Relaxed structures: Ti6Sn2O

One point defect at a time was put into Ti6Sn2O: Ti vacancy; O interstitial; Sn interstitial. The perfect cell has 27 atoms. Its lattice was held, and the atoms relaxed.

Ti6Sn2O (P-3m1), relaxed in PBEsol:
{"group": "P-3m1", "cell": {"a": 5.87, "c": 4.719}, "sites": [["O", "1a", 0, 0, 0], ["Sn", "2d", "1/3", "2/3", 0.2428], ["Ti", "6i", 0.1639, 0.3278, 0.7385]]}

Ti6Sn2O (started in P-3m1), relaxed in r2SCAN+rVV10:
{"group": "P-3", "cell": {"a": 5.896, "c": 4.752}, "sites": [["O", "1a", 0, 0, 0], ["Sn", "2d", "1/3", "2/3", 0.7575], ["Ti", "6g", 0.1641, 0.8357, 0.2629]]}

A neutral Ti vacancy in Ti6Sn2O (P-3m1), 27-atom cell, relaxed in r2SCAN:
26
Lattice="5.9152 0 4.7646 -2.9576 5.1227 4.7646 -2.9576 -5.1227 4.7646" pbc="T T T"
Ti -0.012 -1.681 3.513
Ti -1.455 0.818 3.52
Ti 1.445 0.833 3.517
O -0.004 -0.016 4.779
Sn -0.028 -3.4 5.934
Sn -2.949 1.7 5.919
Sn 2.965 1.696 5.941
Ti -3.017 -3.428 6.009
Ti 1.457 -0.869 6.019
Ti 4.473 -0.87 6.018
Ti -1.503 -0.79 6.004
Ti 0.017 1.671 6.009
Ti -1.488 4.285 5.992
Ti 1.513 -4.288 8.248
Ti 0.009 -1.668 8.328
Ti -4.442 0.824 8.257
Ti 1.471 0.833 8.339
Ti -1.482 0.898 8.275
Ti 2.998 3.425 8.29
Sn -2.959 -1.7 8.351
Sn 2.944 -1.711 8.383
Sn 0.017 3.418 8.36
O 2.941 -5.098 9.537
O -0.07 0.043 9.466
Ti -1.372 -0.834 10.785
Ti 0.035 1.626 10.779

A neutral Ti vacancy in Ti6Sn2O (P-3m1), 27-atom cell, relaxed in PBEsol:
26
Lattice="5.8701 0 4.7189 -2.935 5.0836 4.7189 -2.935 -5.0836 4.7189" pbc="T T T"
Ti -0.02 -1.662 3.482
Ti -1.443 0.82 3.495
Ti 1.429 0.826 3.491
O -0.006 -0.016 4.734
Ti -2.988 -3.406 5.945
Sn -0.027 -3.375 5.876
Ti 1.439 -0.867 5.949
Ti -1.49 -0.782 5.941
Sn -2.922 1.693 5.863
Ti 0.017 1.655 5.945
Sn 2.943 1.676 5.883
Ti -1.469 4.261 5.925
Ti 4.441 -0.863 5.951
Ti 1.494 -4.258 8.179
Ti -4.419 0.823 8.181
Ti -1.474 0.886 8.213
Ti 2.975 3.411 8.21
Sn -2.931 -1.686 8.275
Ti 0.001 -1.661 8.253
Sn 2.915 -1.694 8.3
Ti 1.458 0.833 8.261
Sn 0.013 3.389 8.281
O 2.921 -5.061 9.444
O -0.044 0.028 9.377
Ti -1.356 -0.829 10.676
Ti 0.034 1.607 10.669

A neutral Ti vacancy in Ti6Sn2O (P-3m1), 27-atom cell, relaxed in r2SCAN+rVV10:
26
Lattice="5.8962 0 4.752 -2.9481 5.1062 4.752 -2.9481 -5.1062 4.752" pbc="T T T"
Ti -0.012 -1.677 3.503
Ti -1.451 0.816 3.511
Ti 1.443 0.831 3.51
O -0.004 -0.016 4.768
Sn -0.029 -3.389 5.917
Sn -2.939 1.695 5.902
Sn 2.955 1.69 5.925
Ti -3.01 -3.413 5.992
Ti 1.453 -0.867 6.004
Ti 4.456 -0.867 6
Ti -1.504 -0.788 5.988
Ti 0.017 1.668 5.993
Ti -1.481 4.271 5.976
Ti 1.504 -4.273 8.228
Ti -4.426 0.821 8.233
Sn -2.948 -1.695 8.329
Ti 0.011 -1.667 8.307
Ti 1.469 0.831 8.318
Ti -1.477 0.896 8.255
Sn 0.017 3.407 8.34
Ti 2.991 3.414 8.266
Sn 2.935 -1.705 8.362
O -0.065 0.039 9.443
O 2.932 -5.081 9.511
Ti 0.034 1.622 10.749
Ti -1.37 -0.833 10.756

A neutral O interstitial in Ti6Sn2O (P-3m1), 27-atom cell, relaxed in r2SCAN:
{"group": "P-1", "cell": {"a": 7.595, "b": 7.595, "c": 7.595, "alpha": 84.82, "beta": 84.82, "gamma": 84.82}, "sites": [["O", "1a", 0, 0, 0], ["O", "1b", 0, 0, 0.5], ["O", "2i", 0.3425, 0.3236, 0.3303], ["Sn", "2i", 0.0865, 0.7117, 0.4026], ["Sn", "2i", 0.2506, 0.5876, 0.9183], ["Sn", "2i", 0.4135, 0.0805, 0.7457], ["Ti", "2i", 0.072, 0.9216, 0.7445], ["Ti", "2i", 0.0867, 0.2519, 0.9202], ["Ti", "2i", 0.0886, 0.3924, 0.2392], ["Ti", "2i", 0.2396, 0.0807, 0.4106], ["Ti", "2i", 0.2517, 0.927, 0.0907], ["Ti", "2i", 0.26, 0.4135, 0.582], ["Ti", "2i", 0.4102, 0.7446, 0.5773], ["Ti", "2i", 0.4149, 0.2425, 0.0767], ["Ti", "2i", 0.4226, 0.5797, 0.2547]]}

A neutral O interstitial in Ti6Sn2O (P-3m1), 27-atom cell, relaxed in PBEsol:
{"group": "P-1", "cell": {"a": 7.532, "b": 7.532, "c": 7.532, "alpha": 84.9, "beta": 84.9, "gamma": 84.9}, "sites": [["O", "1a", 0, 0, 0], ["O", "1c", 0, 0.5, 0], ["O", "2i", 0.3239, 0.3309, 0.342], ["Sn", "2i", 0.0802, 0.7461, 0.4142], ["Sn", "2i", 0.2889, 0.5975, 0.9132], ["Sn", "2i", 0.4123, 0.0815, 0.7499], ["Ti", "2i", 0.0733, 0.9096, 0.7491], ["Ti", "2i", 0.0781, 0.2547, 0.9265], ["Ti", "2i", 0.0807, 0.4118, 0.2407], ["Ti", "2i", 0.2436, 0.0773, 0.4159], ["Ti", "2i", 0.2511, 0.9199, 0.0866], ["Ti", "2i", 0.2555, 0.4224, 0.5896], ["Ti", "2i", 0.3919, 0.2393, 0.0894], ["Ti", "2i", 0.4127, 0.5821, 0.2604], ["Ti", "2i", 0.4211, 0.746, 0.5774]]}

A neutral O interstitial in Ti6Sn2O (P-3m1), 27-atom cell, relaxed in r2SCAN+rVV10:
{"group": "P-1", "cell": {"a": 7.573, "b": 7.573, "c": 7.573, "alpha": 84.8, "beta": 84.8, "gamma": 84.8}, "sites": [["O", "1a", 0, 0, 0], ["O", "1c", 0, 0.5, 0], ["O", "2i", 0.3239, 0.3302, 0.3424], ["Sn", "2i", 0.0804, 0.7456, 0.4134], ["Sn", "2i", 0.2879, 0.5971, 0.9136], ["Sn", "2i", 0.4124, 0.0816, 0.7493], ["Ti", "2i", 0.0732, 0.9094, 0.7481], ["Ti", "2i", 0.0787, 0.2552, 0.9275], ["Ti", "2i", 0.0806, 0.4107, 0.24], ["Ti", "2i", 0.2427, 0.0765, 0.4152], ["Ti", "2i", 0.2522, 0.9199, 0.0866], ["Ti", "2i", 0.2552, 0.4226, 0.5899], ["Ti", "2i", 0.3929, 0.2392, 0.0883], ["Ti", "2i", 0.4136, 0.5823, 0.2597], ["Ti", "2i", 0.4199, 0.7456, 0.5774]]}

A neutral Sn interstitial in Ti6Sn2O (P-3m1), 27-atom cell, relaxed in r2SCAN:
{"group": "R3", "cell": {"a": 10.245, "c": 14.294}, "sites": [["O", "3a", 0, 0, 0.4873], ["O", "3a", 0, 0, 0.6685], ["O", "3a", 0, 0, 0.9988], ["Sn", "3a", 0, 0, 0.2548], ["Sn", "9b", 0.0075, 0.6415, 0.5813], ["Sn", "9b", 0.0085, 0.3507, 0.4132], ["Ti", "9b", 0.004, 0.842, 0.0879], ["Ti", "9b", 0.0473, 0.1789, 0.5761], ["Ti", "9b", 0.0625, 0.269, 0.2463], ["Ti", "9b", 0.1659, 0.013, 0.9111], ["Ti", "9b", 0.1686, 0.6791, 0.4114], ["Ti", "9b", 0.1791, 0.6972, 0.0806]]}

A neutral Sn interstitial in Ti6Sn2O (P-3m1), 27-atom cell, relaxed in PBEsol:
{"group": "R3", "cell": {"a": 10.167, "c": 14.157}, "sites": [["O", "3a", 0, 0, 0.4875], ["O", "3a", 0, 0, 0.6696], ["O", "3a", 0, 0, 0.9988], ["Sn", "3a", 0, 0, 0.255], ["Sn", "9b", 0.0063, 0.6408, 0.5817], ["Sn", "9b", 0.0089, 0.3511, 0.4126], ["Ti", "9b", 0.0047, 0.8428, 0.0873], ["Ti", "9b", 0.0468, 0.178, 0.5762], ["Ti", "9b", 0.0606, 0.2688, 0.2456], ["Ti", "9b", 0.1656, 0.0132, 0.9117], ["Ti", "9b", 0.1679, 0.6784, 0.4118], ["Ti", "9b", 0.1797, 0.697, 0.0806]]}

A neutral Sn interstitial in Ti6Sn2O (P-3m1), 27-atom cell, relaxed in r2SCAN+rVV10:
{"group": "R3", "cell": {"a": 10.212, "c": 14.256}, "sites": [["O", "3a", 0, 0, 0.4873], ["O", "3a", 0, 0, 0.6686], ["O", "3a", 0, 0, 0.9989], ["Sn", "3a", 0, 0, 0.2547], ["Sn", "9b", 0.0072, 0.6416, 0.5813], ["Sn", "9b", 0.0083, 0.3505, 0.4132], ["Ti", "9b", 0.0038, 0.8418, 0.0879], ["Ti", "9b", 0.0471, 0.179, 0.576], ["Ti", "9b", 0.0619, 0.2688, 0.2464], ["Ti", "9b", 0.1659, 0.0129, 0.9112], ["Ti", "9b", 0.1683, 0.679, 0.4114], ["Ti", "9b", 0.1785, 0.6966, 0.0806]]}
